Relaxed structures: SrSn0.25Ti0.75O3/Ba0.5Pb0.5Zr0.75Ge0.25O3 on KTaO3(001)

Each layer is strained to the substrate's lattice, and an alloy is one ordered cell. In a superlattice, the layers' middles were held while the interfaces relaxed.

Bulk Ba0.5Pb0.5Zr0.75Ge0.25O3, strained in its (001) plane, started from a⁻a⁻c⁻ tilts (Ba0.5Pb0.5Zr0.75Ge0.25O3), relaxed in r2SCAN:
{"group": "P-1", "cell": {"a": 5.643, "b": 5.643, "c": 8.417, "alpha": 90.1, "beta": 90.22, "gamma": 90.0}, "sites": [["Ba", "2i", 0.4965, 0.0019, 0.7397], ["Ge", "1h", 0.5, 0.5, 0.5], ["O", "2i", 0.0071, 0.0078, 0.2518], ["O", "2i", 0.1912, 0.3098, 0.9958], ["O", "2i", 0.2571, 0.7324, 0.5022], ["O", "2i", 0.2668, 0.2578, 0.5037], ["O", "2i", 0.3074, 0.8064, 0.9989], ["O", "2i", 0.4791, 0.4977, 0.2612], ["Pb", "2i", 0.0242, 0.4928, 0.2581], ["Zr", "1a", 0, 0, 0], ["Zr", "1b", 0, 0, 0.5], ["Zr", "1e", 0.5, 0.5, 0]]}

A superlattice of the two layers (5 Ba, 3 Ge, 72 O, 6 Pb, 3 Sn, 13 Sr, 10 Ti and 8 Zr atoms), relaxed in r2SCAN:
120
Lattice="5.643 0 0 0 5.643 0 -0.0772 -0.1164 48.5774" pbc="T T T"
O 4.001 1.293 0.029
O 4.305 4.053 0.082
Zr 0.014 5.628 0.063
O 0.058 0.046 2.134
Ba 2.852 5.617 2.13
Pb 0.26 2.767 2.188
O 2.649 2.804 2.201
Zr 5.622 -0.009 4.218
O 1.475 1.459 4.234
O 4.165 1.487 4.179
Ge 2.817 2.814 4.181
O 1.437 4.131 4.221
O 4.125 4.181 4.171
Ba 2.774 0.002 6.218
O 2.927 2.824 6.219
Pb 5.475 2.849 6.243
O 5.578 5.587 6.301
Zr 5.613 -0.015 8.417
O 3.878 1.078 8.424
O 1.049 1.733 8.377
Zr 2.791 2.807 8.417
O 1.704 4.536 8.409
O 4.533 3.881 8.457
O 0.003 0.035 10.536
Pb 0.096 2.757 10.589
O 2.665 2.786 10.616
Ba 2.803 5.613 10.607
Zr 5.597 -0.022 12.625
O 4.147 1.488 12.608
Ge 2.776 2.799 12.625
O 1.405 4.111 12.642
O 4.092 4.166 12.591
O 1.459 1.433 12.659
Ba 2.748 -0.014 14.643
O 2.887 2.813 14.635
Pb 5.456 2.842 14.661
O 5.549 5.564 14.714
Zr 5.584 -0.031 16.835
O 1.007 1.729 16.793
Zr 2.757 2.791 16.844
O 1.675 4.526 16.826
O 3.846 1.066 16.853
O 4.498 3.87 16.901
O -0.004 0.043 18.959
Pb 0.069 2.72 18.995
O 2.594 2.766 19.044
Ba 2.779 5.592 19.049
Zr 5.575 -0.048 21.047
O 4.122 1.471 21.02
O 4.057 4.159 21.01
Ge 2.752 2.78 21.082
O 1.398 4.11 21.135
O 1.459 1.393 21.153
O 2.915 2.782 23.045
Sr 2.738 -0.016 23.076
Pb 5.423 2.792 23.057
O 5.414 5.587 23.09
O 1.217 1.557 24.975
O 1.567 4.344 24.996
Sn 5.565 -0.058 25.094
Ti 2.709 2.768 25.071
O 3.953 1.23 25.198
O 4.294 3.98 25.217
O 2.57 2.793 27.049
O 0.113 0.005 27.106
Sr 5.557 2.694 27.078
Sr 2.74 5.518 27.08
O 4.155 1.414 28.885
O 4.146 4.23 28.875
Ti 2.743 2.645 29.002
Ti 5.558 5.463 29.007
O 1.371 1.371 29.139
O 1.291 4.188 29.13
O 5.348 -0.034 30.912
Sr 5.554 2.728 30.923
Sr 2.743 5.553 30.923
O 2.932 2.781 30.956
O 1.23 1.508 32.773
O 1.497 4.263 32.778
Sn 5.562 -0.07 32.927
Ti 2.74 2.752 32.927
O 3.984 1.241 33.077
O 4.25 3.996 33.081
O 0.138 -0.065 34.939
Sr 5.566 2.72 34.93
O 2.545 2.755 34.898
Sr 2.742 5.537 34.929
O 4.16 1.339 36.706
O 4.143 4.158 36.704
Ti 5.563 -0.081 36.84
Ti 2.741 2.74 36.84
O 1.34 1.323 36.976
O 1.323 4.141 36.973
Sr 5.559 2.76 38.75
O 5.345 5.545 38.741
Sr 2.74 -0.057 38.75
O 2.938 2.725 38.782
O 1.215 1.503 40.605
O 1.519 4.257 40.614
Ti 2.746 2.718 40.745
Sn 5.563 5.543 40.754
O 3.961 1.195 40.892
O 4.274 3.948 40.903
O 2.567 2.753 42.726
Sr 2.741 5.457 42.747
O 0.116 -0.047 42.763
Sr 5.571 2.645 42.752
O 4.169 1.381 44.566
O 4.131 4.196 44.576
Ti 2.74 2.586 44.652
Ti 5.571 5.406 44.676
O 1.395 1.296 44.777
O 1.277 4.11 44.779
O 5.433 -0.054 46.565
Sr -0.067 2.657 46.612
O 2.858 2.729 46.635
Sr 2.768 5.472 46.587
O 1.507 4.218 48.506
O 1.208 1.511 48.565
Ti 2.793 2.684 48.56
